Relaxed crystal structures

ZrHg2 (I4/mmm), relaxed in r2SCAN:
{"group": "I4/mmm", "cell": {"a": 3.21, "c": 12.444}, "sites": [["Zr", "2a", 0, 0, 0], ["Hg", "4e", 0, 0, 0.336]]}
